Relaxed structures from a DFT study of O on As's site in GaAlAs2 (P-4m2)

They can include metastable forms and reference structures, such as a clean host or a free molecule. Learned potentials proposed many of the starting structures, and made any amorphous part.

A periodic cell (Al12As23Ga12O, charge -1), relaxed in r2SCAN:
48
Lattice="-4.0142 -8.0284 -5.6691 4.0142 -8.0284 5.6691 -8.0284 4.0142 5.6691" pbc="T T T"
Ga -4.089 -8.017 -5.429
O -4.25 -6.708 -3.836
Al -2.624 -5.859 -3.399
Al -5.793 -6.26 -2.964
Al -1.984 -10.038 -2.762
As -2.092 -7.861 -1.609
As -5.964 -4.138 -1.573
As -2.107 -4.045 -1.596
As -6.062 -8.108 -1.395
As -1.803 -12.03 -1.279
Ga -0.084 -7.938 -0.119
Ga -7.999 -4.02 -0.087
Ga -4.018 -4.015 -0.067
Ga -0.095 -4.034 -0.095
Ga -3.923 -12.066 -0.02
Ga -3.988 -8.054 -0.043
As -3.991 -10.055 1.408
As 0.036 -9.899 1.373
As -8.048 -6.004 1.386
As -4.007 -6.015 1.372
As 0.014 -5.992 1.404
As -8.2 -2.019 1.359
As -4.075 -2.027 1.398
As -0.024 -2.082 1.473
Al -1.952 -10.069 2.791
Al -6.009 -9.992 2.832
Al -6.016 -5.973 2.775
Al -2.008 -6.04 2.803
Al -6.14 -1.983 2.768
Al 2.015 -9.94 2.852
Al 2.026 -5.943 2.885
Al -2.065 -2.073 2.854
As -1.988 -8.055 4.214
As -5.974 -7.955 4.173
As -6.04 -3.969 4.198
As -6.063 0.02 4.207
As -6.109 -11.968 4.322
As 2.033 -7.952 4.343
As -1.986 -4.069 4.262
Ga -3.999 -8.034 5.618
Ga -0.028 -8.018 5.687
Ga -4.026 -4.008 5.657
Ga -4.062 -0.004 5.669
Ga -7.634 -8.147 6.027
As -3.996 -6.01 7.08
As 0.082 -6.027 7.127
As -4.022 -2.008 7.094
Al -1.998 -5.957 8.529

A periodic cell (Al12As23Ga12O, charge +1), relaxed in HSE06:
48
Lattice="-4.0142 -8.0284 -5.6691 4.0142 -8.0284 5.6691 -8.0284 4.0142 5.6691" pbc="T T T"
O -4.015 -6.004 -3.589
Al -5.626 -6.012 -2.878
Al -2.397 -6.018 -2.895
As -2.05 -8.007 -1.452
As -2.044 -4.032 -1.454
As -2.047 -12.049 -1.449
As -5.984 -7.997 -1.448
As -5.997 -4.037 -1.427
Ga -4.021 -12.053 0.049
Ga -4.018 -8.065 0.016
Ga -7.997 -4.004 0.019
Ga -4.017 -3.976 0.015
As -8.032 -6.029 1.402
As -4.001 -6.023 1.398
As -0.01 -6.024 1.425
As -0.037 -2.065 1.45
As -3.997 -10.047 1.458
As 0.016 -9.981 1.456
As -8.236 -2.016 1.455
As -4.082 -2.005 1.462
Al -6.042 -10.038 2.802
Al -10.028 -5.994 2.818
Al -6.011 -6.008 2.798
Al -2.023 -6.026 2.846
Al -6.148 -2.012 2.82
Al -2.003 -10.044 2.886
Al -2.064 -1.993 2.868
As -5.966 -12.047 4.213
As -5.971 -8.037 4.229
As 1.96 -8.016 4.221
As -6.031 -4.021 4.225
As -1.988 -4.017 4.248
As -6.027 0 4.217
As -1.988 -8.025 4.273
Ga -8.022 -7.677 5.437
Ga -8.022 3.637 5.411
Ga -8.05 -3.972 5.615
Ga -4.01 -4.024 5.643
Ga -8.047 -0.045 5.616
Ga -4 0.022 5.613
Ga -3.989 -8.05 5.713
Ga -0.005 -8.021 5.733
As -3.998 -1.996 7.032
As -3.94 -6.017 7.084
As 0.226 -6.015 7.132
Al -5.984 -2.003 8.448
Al -5.955 -6.043 8.49
Al -1.88 -6.044 8.46

A periodic cell (Al12As23Ga12O, net moment 1 μB), relaxed in HSE06:
48
Lattice="-4.0142 -8.0284 -5.6691 4.0142 -8.0284 5.6691 -8.0284 4.0142 5.6691" pbc="T T T"
O -4.02 -5.988 -3.506
Al -2.38 -6.012 -2.858
Al -2.018 -10.016 -2.845
Al -5.656 -6.006 -2.842
As -2.027 -12.056 -1.459
As -5.991 -8.008 -1.432
As -2.038 -8.016 -1.442
As -6.007 -4.022 -1.41
As -2.033 -4.015 -1.44
Ga -3.995 -12.062 0.022
Ga -4.01 -8.063 0.019
Ga -8.028 -3.997 0.006
Ga -4.014 -3.967 0.019
As -3.979 -10.056 1.446
As 0.028 -10.076 1.413
As -8.046 -6.023 1.403
As -4.012 -6.017 1.404
As -0.02 -6.026 1.396
As -0.021 -1.967 1.408
As -8.239 -2.011 1.458
As -4.074 -1.995 1.47
Al -6.012 -10.044 2.808
Al -6.029 -6.02 2.808
Al -2.018 -6.026 2.838
Al -6.149 -2.006 2.824
Al -1.968 -10.046 2.865
Al -2.027 -1.991 2.851
As -5.991 -12.05 4.211
As -5.994 -8.04 4.219
As 1.979 -8.023 4.207
As -6.032 -4.023 4.225
As -1.988 -4.015 4.244
As -6.033 0.008 4.223
As -1.984 -8.029 4.266
Ga -8.025 -8.025 5.592
Ga -8.046 -4.025 5.635
Ga -4.009 -4.021 5.648
Ga -8.047 0.012 5.64
Ga -4.008 0.012 5.631
Ga -4.008 -8.056 5.683
Ga 0.019 -8.02 5.706
As -3.947 -6.028 7.076
As 0.217 -6.019 7.129
As -4.003 -2.002 7.055
Al -5.971 -6.037 8.485
Al -1.892 -6.031 8.464
Al -6.021 -2.009 8.455
Ga -4.014 -4.03 11.243

A periodic cell (Al12As23Ga12O, charge -1), relaxed in HSE06:
48
Lattice="-4.0142 -8.0284 -5.6691 4.0142 -8.0284 5.6691 -8.0284 4.0142 5.6691" pbc="T T T"
O -4.021 -5.979 -3.186
Al -2.079 -10.005 -2.886
Al -5.685 -5.998 -2.699
Al -2.348 -6 -2.705
As -2.003 -12.058 -1.527
As -2.009 -8.062 -1.412
As -6.022 -8.041 -1.386
As -6.038 -3.972 -1.358
As -2.013 -3.956 -1.39
Ga -0.006 -8.169 0.001
Ga -4 -8.07 0.018
Ga -8.086 -3.97 0.008
Ga -4.019 -3.942 0.039
Ga -0.011 -3.869 0.008
As 0.045 -10.342 1.296
As -0.037 -6.027 1.317
As -0.021 -1.704 1.308
As -3.925 -10.083 1.4
As -8.075 -6.007 1.399
As -4.011 -6.016 1.401
As -8.272 -1.99 1.479
As -4.073 -1.96 1.481
Al 1.939 -6.033 2.747
Al -1.892 -10.074 2.807
Al -5.944 -10.049 2.763
Al -6.044 -6.025 2.791
Al -1.993 -6.033 2.814
Al -6.165 -1.999 2.831
Al -1.975 -1.964 2.807
As 1.99 -8.04 4.143
As -6.016 -12.043 4.175
As -1.972 -8.052 4.232
As -6.016 -8.048 4.168
As -6.037 -4.032 4.223
As -1.965 -4.005 4.206
As -6.044 0.027 4.223
Ga -8.048 -11.481 5.512
Ga -8.029 -8.658 5.534
Ga -4.027 -8.072 5.628
Ga 0.069 -4.058 5.635
Ga -3.99 -4.017 5.622
Ga 0.048 -8.008 5.664
Ga -4.037 -0.003 5.664
As -3.952 -6.044 7.041
As 0.247 -6.022 7.129
As -4.007 -2.024 7.072
Al -6.014 -6.06 8.424
Al -1.891 -6.021 8.436

A periodic cell (Al12As23Ga12O, charge -2, net moment 1 μB), relaxed in HSE06:
48
Lattice="-4.0142 -8.0284 -5.6691 4.0142 -8.0284 5.6691 -8.0284 4.0142 5.6691" pbc="T T T"
O -4.035 -5.961 -3.101
Al -2.094 -10.043 -2.891
Al -5.713 -5.999 -2.692
Al -2.348 -5.996 -2.711
As -1.968 -12.055 -1.521
As -6.027 -8.06 -1.4
As -2.008 -8.069 -1.435
As -6.044 -3.959 -1.366
As -1.999 -3.945 -1.419
Ga -3.921 -12.083 -0.052
Ga -0.015 -8.156 0.004
Ga -3.996 -8.066 -0.001
Ga -8.109 -3.971 -0.023
Ga -4.005 -3.934 0.006
Ga -0.018 -3.917 0.017
As 0.027 -10.26 1.318
As -0.016 -6.045 1.331
As -0.04 -1.822 1.326
As -3.937 -10.077 1.391
As -8.077 -6.006 1.385
As -3.998 -5.998 1.372
As -8.284 -1.984 1.453
As -4.075 -1.96 1.464
Al -5.949 -10.048 2.768
Al -1.907 -10.046 2.806
Al -6.027 -6.022 2.764
Al -1.99 -6.032 2.807
Al 1.954 -6.038 2.773
Al -6.171 -1.997 2.809
Al -1.983 -2.006 2.807
As -6.021 -8.025 4.135
As -6.037 -12.052 4.155
As -1.981 -8.038 4.24
As 2.049 -8.037 4.161
As -6.044 -4.028 4.208
As -1.977 -4.022 4.227
As -6.052 0.026 4.207
Ga -7.997 -8.63 5.649
Ga -4.053 -8.052 5.605
Ga 0.081 -8.015 5.627
Ga -4.006 -4.025 5.63
Ga -8.014 -11.498 5.681
Ga -4.043 -0.007 5.651
As -3.96 -6.045 7.049
As 0.255 -6.037 7.103
As -4.01 -2.022 7.066
Al -6.029 -6.015 8.428
Al -1.877 -6.008 8.422

A periodic cell (Al12As23Ga12O, net moment 1 μB), relaxed in HSE06:
48
Lattice="-4.0142 -8.0284 -5.6691 4.0142 -8.0284 5.6691 -8.0284 4.0142 5.6691" pbc="T T T"
O -4.017 -5.921 -3.477
Al -2.38 -6.008 -2.856
Al -5.649 -6.001 -2.845
As -2.046 -12.072 -1.479
As -2.039 -8.03 -1.46
As -5.989 -8.015 -1.45
As -6.014 -4.028 -1.407
As -2.026 -4.02 -1.439
Ga -4.011 -8.07 0.002
Ga -8.046 -4.002 -0.014
Ga -4.014 -3.973 0.01
As -3.987 -10.058 1.434
As 0.025 -10.056 1.428
As -8.045 -6.032 1.389
As -4.005 -6.029 1.393
As -0.015 -6.03 1.391
As -0.029 -1.988 1.385
As -8.241 -2.024 1.454
As -4.066 -2 1.456
Al -6.02 -10.08 2.799
Al -10.061 -6.011 2.792
Al -6.025 -6.025 2.785
Al -2.015 -6.04 2.832
Al -6.141 -2.019 2.809
Al -2.018 -2.004 2.838
Al -1.99 -10.059 2.865
As -6.006 -12.077 4.197
As -5.98 -8.056 4.202
As 1.999 -8.049 4.202
As -6.032 -4.035 4.215
As -1.983 -4.027 4.235
As -6.03 -0.01 4.21
As -1.99 -8.042 4.259
Ga -8.031 -7.822 5.463
Ga -8.02 -11.985 5.636
Ga -8.048 -4.014 5.622
Ga -4.005 -4.033 5.635
Ga -8.04 0.006 5.635
Ga -4.005 0.002 5.616
Ga -4.001 -8.065 5.692
Ga 0.033 -8.03 5.681
Ga 0.01 -4.048 5.7
As -4.003 -2.014 7.041
As -3.942 -6.034 7.069
As 0.227 -6.039 7.12
Al -6.015 -2.049 8.447
Al -5.954 -6.046 8.487
Al -1.881 -6.044 8.456

A periodic cell (Al12As23Ga12O, charge -3), relaxed in HSE06:
48
Lattice="-4.0142 -8.0284 -5.6691 4.0142 -8.0284 5.6691 -8.0284 4.0142 5.6691" pbc="T T T"
Al -2.537 -5.819 -3.056
O -4.223 -6.23 -2.984
Al -2.062 -10.096 -2.766
Al -5.882 -6.082 -2.63
As -2.031 -7.939 -1.567
As -2.06 -3.979 -1.461
As -6.065 -3.978 -1.383
As -1.767 -12.111 -1.333
As -6.106 -8.123 -1.321
Ga -3.855 -12.101 -0.058
Ga -3.972 -8.061 -0.064
Ga -0.098 -8.027 -0.045
Ga -8.107 -4.007 -0.025
Ga -4.026 -3.976 -0.003
Ga -0.069 -3.864 0.012
As -0.025 -10.097 1.291
As -3.949 -10.074 1.362
As -8.092 -6.039 1.412
As -4.013 -6.028 1.383
As -0.004 -5.963 1.355
As -8.238 -2.025 1.437
As -0.001 -1.8 1.397
As -4.063 -2 1.46
Al -5.949 -10.102 2.764
Al -1.94 -10.044 2.792
Al 1.939 -10.038 2.75
Al -6.041 -6.048 2.78
Al -1.992 -6.03 2.805
Al -6.15 -2.032 2.806
Al -1.985 -2.016 2.824
Al 1.952 -6.019 2.864
As -6.03 -12.11 4.148
As -5.951 -8.073 4.121
As 2.039 -8.079 4.164
As -1.953 -8.045 4.226
As -6.054 -4.045 4.222
As -1.954 -4.039 4.244
As -6.077 -0.016 4.226
Ga -3.991 -8.098 5.602
Ga 0.09 -8.054 5.627
Ga -4.008 -4.06 5.642
Ga -8.018 -11.415 5.663
Ga -4.098 -0.071 5.721
Ga -7.45 -8.545 6.092
As -3.992 -6.087 7.052
As 0.188 -6.072 7.091
As -4.046 -2.085 7.118
Al -1.907 -6.063 8.425

A periodic cell (Al12As23Ga12O, charge +1), relaxed in DD-RSH-CAM:
48
Lattice="-4.0142 -8.0284 -5.6691 4.0142 -8.0284 5.6691 -8.0284 4.0142 5.6691" pbc="T T T"
O -4.014 -6 -3.589
Al -5.61 -6.009 -2.883
Al -2.412 -6.017 -2.901
As -2.045 -12.049 -1.451
As -5.981 -7.994 -1.46
As -2.054 -8.006 -1.464
As -2.044 -4.031 -1.464
As -5.992 -4.038 -1.432
Ga -4.018 -8.063 0.015
Ga -7.995 -4.005 0.019
Ga -4.013 -3.977 0.018
Ga -4.019 -12.058 0.051
As -8.034 -6.032 1.407
As -4 -6.024 1.409
As -0.007 -6.026 1.428
As -3.994 -10.046 1.46
As 0.014 -9.988 1.463
As -0.045 -2.056 1.458
As -8.246 -2.02 1.463
As -4.089 -2.003 1.467
Al -6.04 -10.039 2.798
Al -10.031 -5.996 2.817
Al -6.014 -6.011 2.8
Al -2.018 -6.026 2.847
Al -6.156 -2.012 2.821
Al -2.003 -10.044 2.888
Al -2.072 -1.995 2.869
As -5.965 -12.043 4.208
As -5.971 -8.042 4.223
As 1.962 -8.015 4.214
As -6.034 -4.021 4.221
As -1.986 -4.018 4.245
As -6.029 0.001 4.211
As -1.993 -8.025 4.27
Ga -8.02 -7.698 5.449
Ga -8.021 3.657 5.421
Ga -8.055 -3.976 5.616
Ga -4.012 -4.023 5.641
Ga -8.05 -0.04 5.618
Ga -3.998 0.024 5.608
Ga -3.993 -8.053 5.717
Ga -0.005 -8.02 5.73
As -3.999 -1.993 7.036
As -3.932 -6.014 7.089
As 0.238 -6.02 7.141
Al -5.984 -2.001 8.449
Al -5.952 -6.042 8.486
Al -1.871 -6.04 8.461

A periodic cell (Al12As23Ga12O, net moment 1 μB), relaxed in DD-RSH-CAM:
48
Lattice="-4.0142 -8.0284 -5.6691 4.0142 -8.0284 5.6691 -8.0284 4.0142 5.6691" pbc="T T T"
O -4.018 -5.981 -3.499
Al -2.023 -10.018 -2.851
Al -2.395 -6.01 -2.859
Al -5.637 -6.003 -2.844
As -2.024 -12.054 -1.463
As -2.041 -8.017 -1.455
As -5.99 -8.004 -1.442
As -6.005 -4.024 -1.413
As -2.033 -4.014 -1.446
Ga -3.994 -12.069 0.026
Ga -4.011 -8.063 0.018
Ga -0.024 -8.046 -0.033
Ga -8.029 -3.996 0.007
Ga -4.013 -3.969 0.024
Ga -0.019 -3.996 -0.028
As -3.977 -10.057 1.447
As 0.027 -10.092 1.415
As -8.045 -6.024 1.408
As -4.011 -6.021 1.416
As -0.019 -6.026 1.398
As -0.031 -1.951 1.409
As -8.249 -2.014 1.468
As -4.079 -1.991 1.474
Al -6.01 -10.045 2.805
Al -6.031 -6.021 2.811
Al -2.014 -6.028 2.841
Al -6.155 -2.008 2.824
Al -1.969 -10.05 2.865
Al -2.033 -1.99 2.852
As -5.995 -12.047 4.207
As -5.995 -8.043 4.215
As 1.982 -8.026 4.201
As -6.036 -4.023 4.223
As -1.983 -4.015 4.239
As -6.033 0.006 4.216
As -1.987 -8.033 4.262
Ga -8.024 -8.047 5.594
Ga -4.008 -4.018 5.644
Ga -4.007 0.014 5.627
Ga -4.009 -8.06 5.687
Ga 0.019 -8.016 5.706
As -3.939 -6.025 7.078
As 0.23 -6.023 7.144
As -4.004 -2 7.061
Al -5.966 -6.039 8.48
Al -1.885 -6.029 8.466
Al -6.022 -2.009 8.456
Ga -4.013 -3.999 11.249

A periodic cell (Al12As23Ga12O, charge -1), relaxed in DD-RSH-CAM:
48
Lattice="-4.0142 -8.0284 -5.6691 4.0142 -8.0284 5.6691 -8.0284 4.0142 5.6691" pbc="T T T"
O -4.019 -5.977 -3.191
Al -2.073 -10.002 -2.89
Al -5.672 -5.997 -2.708
Al -2.362 -6 -2.711
As -2.001 -12.056 -1.534
As -2.009 -8.058 -1.423
As -6.019 -8.034 -1.393
As -6.039 -3.98 -1.363
As -2.018 -3.956 -1.4
Ga -3.941 -12.087 -0.03
Ga -0.006 -8.174 -0.001
Ga -3.999 -8.066 0.016
Ga -8.089 -3.972 0.007
Ga -4.021 -3.947 0.04
Ga -0.012 -3.863 0.003
As 0.045 -10.344 1.313
As -0.038 -6.026 1.319
As -0.031 -1.704 1.323
As -3.925 -10.078 1.404
As -8.066 -6.01 1.402
As -4.017 -6.017 1.413
As -8.284 -1.993 1.482
As -4.08 -1.964 1.486
Al 1.939 -6.035 2.748
Al -1.899 -10.078 2.813
Al -5.945 -10.049 2.759
Al -6.046 -6.027 2.8
Al -1.995 -6.032 2.814
Al -6.173 -1.997 2.827
Al -1.987 -1.962 2.814
As 1.991 -8.044 4.141
As -6.022 -12.038 4.171
As -6.019 -8.055 4.169
As -1.971 -8.051 4.226
As -6.037 -4.027 4.215
As -1.956 -4.007 4.201
As -6.042 0.024 4.218
Ga -8.049 -11.483 5.525
Ga -8.032 -8.648 5.544
Ga -4.027 -8.073 5.629
Ga -3.988 -4.014 5.615
Ga 0.048 -8.01 5.667
Ga -4.034 -0.004 5.66
As -3.934 -6.04 7.039
As 0.254 -6.023 7.138
As -4.009 -2.025 7.075
Al -5.998 -6.06 8.42
Al -1.884 -6.021 8.442

A periodic cell (Al12As23Ga12O, charge -2, net moment 1 μB), relaxed in DD-RSH-CAM:
48
Lattice="-4.0142 -8.0284 -5.6691 4.0142 -8.0284 5.6691 -8.0284 4.0142 5.6691" pbc="T T T"
O -4.035 -5.954 -3.101
Al -2.093 -10.041 -2.896
Al -5.699 -5.997 -2.701
Al -2.364 -5.995 -2.72
As -1.96 -12.05 -1.521
As -6.024 -8.052 -1.408
As -2.009 -8.065 -1.448
As -6.049 -3.964 -1.372
As -2.002 -3.946 -1.427
Ga 0.017 -15.515 0.029
Ga -3.917 -12.082 -0.046
Ga -0.017 -8.163 0.001
Ga -3.996 -8.066 -0.003
Ga -8.115 -3.971 -0.025
Ga -4.008 -3.939 0.004
Ga -0.018 -3.92 0.015
As 0.029 -10.27 1.329
As -0.012 -6.051 1.338
As -0.05 -1.821 1.332
As -3.941 -10.073 1.401
As -8.074 -6.006 1.388
As -4.001 -6.001 1.379
As -8.296 -1.988 1.457
As -4.081 -1.965 1.468
Al -1.911 -10.05 2.808
Al -5.955 -10.047 2.77
Al -6.029 -6.021 2.767
Al -1.991 -6.033 2.806
Al 1.961 -6.038 2.777
Al -6.179 -1.994 2.805
Al -1.992 -2.002 2.811
As -6.026 -8.025 4.137
As -6.051 -12.051 4.154
As -1.976 -8.04 4.233
As 2.058 -8.04 4.163
As -6.045 -4.023 4.2
As -1.967 -4.023 4.219
As -6.051 0.025 4.201
Ga -4.05 -8.055 5.606
Ga 0.084 -8.015 5.633
Ga -4.002 -4.021 5.62
Ga -4.041 -0.007 5.647
Ga -7.996 -8.622 5.655
As -3.949 -6.041 7.043
As 0.262 -6.034 7.114
As -4.01 -2.023 7.068
Al -6.014 -6.017 8.425
Al -1.874 -6.008 8.424

A periodic cell (Al12As23Ga12O, net moment 1 μB), relaxed in DD-RSH-CAM:
48
Lattice="-4.0142 -8.0284 -5.6691 4.0142 -8.0284 5.6691 -8.0284 4.0142 5.6691" pbc="T T T"
O -4.018 -5.928 -3.472
Al -2.036 -10.026 -2.875
Al -2.397 -6.008 -2.862
Al -5.634 -6.001 -2.849
As -2.042 -12.069 -1.481
As -5.988 -8.013 -1.458
As -2.043 -8.028 -1.47
As -6.011 -4.03 -1.412
As -2.027 -4.02 -1.449
Ga -4.012 -8.07 0.003
Ga -8.042 -4.003 -0.01
Ga -4.01 -3.972 0.012
As -3.983 -10.06 1.437
As 0.026 -10.074 1.428
As -8.048 -6.033 1.395
As -4.005 -6.028 1.402
As -0.015 -6.029 1.392
As -0.033 -1.962 1.387
As -8.253 -2.026 1.462
As -4.074 -1.997 1.465
Al -6.016 -10.078 2.797
Al -6.027 -6.027 2.788
Al -2.012 -6.039 2.832
Al -6.152 -2.019 2.81
Al -2.023 -2.003 2.838
Al -1.986 -10.061 2.865
As -6.005 -12.071 4.196
As -5.98 -8.058 4.195
As 1.998 -8.044 4.193
As -6.035 -4.035 4.211
As -1.98 -4.025 4.23
As -6.032 -0.008 4.205
As -1.989 -8.042 4.254
Ga -8.027 -7.888 5.492
Ga -8.021 -11.959 5.628
Ga -8.054 -4.023 5.622
Ga -4.007 -4.029 5.631
Ga -8.042 0.015 5.635
Ga -4.004 0.006 5.611
Ga -4.004 -8.069 5.69
Ga 0.032 -8.027 5.684
Ga 0.013 -4.051 5.7
As -4.002 -2.009 7.046
As -3.934 -6.033 7.069
As 0.238 -6.039 7.132
Al -6.016 -2.041 8.446
Al -5.95 -6.046 8.481
Al -1.876 -6.041 8.456

A periodic cell (Al12As23Ga12O, charge -3), relaxed in DD-RSH-CAM:
48
Lattice="-4.0142 -8.0284 -5.6691 4.0142 -8.0284 5.6691 -8.0284 4.0142 5.6691" pbc="T T T"
Al -2.549 -5.819 -3.059
O -4.221 -6.227 -2.988
Al -2.06 -10.092 -2.764
Al -5.871 -6.082 -2.636
As -2.03 -7.932 -1.578
As -2.06 -3.985 -1.464
As -6.066 -3.98 -1.39
As -1.756 -12.107 -1.335
As -6.105 -8.121 -1.327
Ga -3.849 -12.1 -0.058
Ga -3.97 -8.061 -0.065
Ga -0.099 -8.024 -0.047
Ga -8.109 -4.006 -0.023
Ga -4.027 -3.975 -0.001
Ga -0.069 -3.855 0.013
As -0.028 -10.106 1.289
As -3.951 -10.074 1.369
As -8.093 -6.04 1.416
As -4.014 -6.029 1.39
As 0 -5.959 1.361
As -8.245 -2.027 1.449
As 0 -1.782 1.4
As -4.065 -1.999 1.469
Al 1.939 -10.048 2.746
Al -5.953 -10.102 2.766
Al -1.94 -10.045 2.791
Al -6.043 -6.049 2.78
Al -1.99 -6.031 2.806
Al -6.155 -2.034 2.806
Al -1.984 -2.013 2.823
Al 1.956 -6.019 2.869
As -6.041 -12.111 4.149
As -5.958 -8.073 4.12
As 2.044 -8.086 4.159
As -1.953 -8.047 4.223
As -6.053 -4.047 4.218
As -1.948 -4.037 4.237
As -6.078 -0.017 4.22
Ga -3.994 -8.102 5.606
Ga 0.093 -8.055 5.629
Ga -4.005 -4.062 5.64
Ga -8.022 -11.415 5.665
Ga -4.099 -0.071 5.721
Ga -7.461 -8.551 6.087
As -3.989 -6.089 7.057
As 0.196 -6.07 7.098
As -4.046 -2.087 7.122
Al -1.904 -6.064 8.425

A periodic cell (Al12As23Ga12O, charge -1), relaxed in HSE06:
48
Lattice="-4.0142 -8.0284 -5.6691 4.0142 -8.0284 5.6691 -8.0284 4.0142 5.6691" pbc="T T T"
O -4.019 -6.029 -3.174
Al -2.083 -10.003 -2.888
Al -5.685 -6.011 -2.697
Al -2.355 -6.012 -2.7
As -2.018 -12.06 -1.533
As -2.012 -8.068 -1.406
As -6.028 -8.044 -1.376
As -6.038 -3.985 -1.357
As -2.023 -3.961 -1.392
Ga -3.949 -12.089 -0.021
Ga -0.008 -8.169 0.001
Ga -4.005 -8.07 0.019
Ga -8.089 -3.973 0.008
Ga -4.023 -3.952 0.042
Ga -0.015 -3.867 0.003
As 0.041 -10.335 1.321
As -0.041 -6.026 1.318
As -0.044 -1.71 1.328
As -3.932 -10.08 1.401
As -8.072 -6.01 1.4
As -4.016 -6.022 1.408
As -8.274 -1.996 1.482
As -4.08 -1.969 1.48
Al 1.935 -6.039 2.748
Al -5.95 -10.055 2.759
Al -1.911 -10.08 2.818
Al -6.045 -6.027 2.797
Al -1.999 -6.039 2.816
Al -6.166 -2.002 2.834
Al -1.994 -1.969 2.824
As -6.023 -12.034 4.181
As -6.009 -8.057 4.166
As -1.978 -8.053 4.237
As 1.985 -8.035 4.153
As -6.039 -4.034 4.225
As -1.962 -4.02 4.215
As -6.043 0.019 4.228
Ga -8.052 -11.448 5.528
Ga -8.035 -8.606 5.517
Ga -4.03 -8.077 5.639
Ga -3.993 -4.021 5.622
Ga 0.041 -8.013 5.671
Ga -4.04 -0.013 5.67
As -3.942 -6.044 7.046
As 0.24 -6.027 7.135
As -4.014 -2.033 7.074
Al -6.002 -6.058 8.435
Al -1.892 -6.021 8.453

A periodic cell (Al12As23Ga12O, charge -1), relaxed in DD-RSH-CAM:
48
Lattice="-4.0142 -8.0284 -5.6691 4.0142 -8.0284 5.6691 -8.0284 4.0142 5.6691" pbc="T T T"
O -4.019 -6.026 -3.179
Al -2.082 -10.003 -2.887
Al -5.668 -6.011 -2.705
Al -2.373 -6.013 -2.706
As -2.012 -12.058 -1.535
As -2.013 -8.065 -1.413
As -6.027 -8.04 -1.384
As -6.037 -3.989 -1.364
As -2.025 -3.964 -1.401
Ga -3.946 -12.09 -0.02
Ga -0.007 -8.169 0.001
Ga -4.005 -8.072 0.021
Ga -8.091 -3.973 0.006
Ga -4.024 -3.95 0.044
Ga -0.016 -3.867 0
As 0.044 -10.338 1.325
As -0.04 -6.025 1.323
As -0.044 -1.708 1.331
As -3.932 -10.08 1.41
As -8.073 -6.011 1.404
As -4.017 -6.022 1.414
As -8.285 -1.996 1.488
As -4.087 -1.968 1.49
Al -5.952 -10.055 2.763
Al -1.908 -10.082 2.819
Al -6.047 -6.028 2.797
Al -1.999 -6.038 2.815
Al 1.938 -6.039 2.75
Al -6.176 -2.003 2.835
Al -1.997 -1.967 2.823
As -6.029 -12.037 4.179
As -6.014 -8.056 4.165
As -1.976 -8.054 4.231
As 1.991 -8.037 4.15
As -6.038 -4.034 4.219
As -1.959 -4.018 4.208
As -6.044 0.02 4.22
Ga -8.052 -11.455 5.546
Ga -8.035 -8.603 5.534
Ga -4.03 -8.078 5.638
Ga -3.991 -4.02 5.621
Ga 0.044 -8.014 5.671
Ga -4.04 -0.013 5.667
As -3.937 -6.044 7.049
As 0.251 -6.028 7.143
As -4.013 -2.033 7.08
Al -5.997 -6.058 8.434
Al -1.886 -6.02 8.452
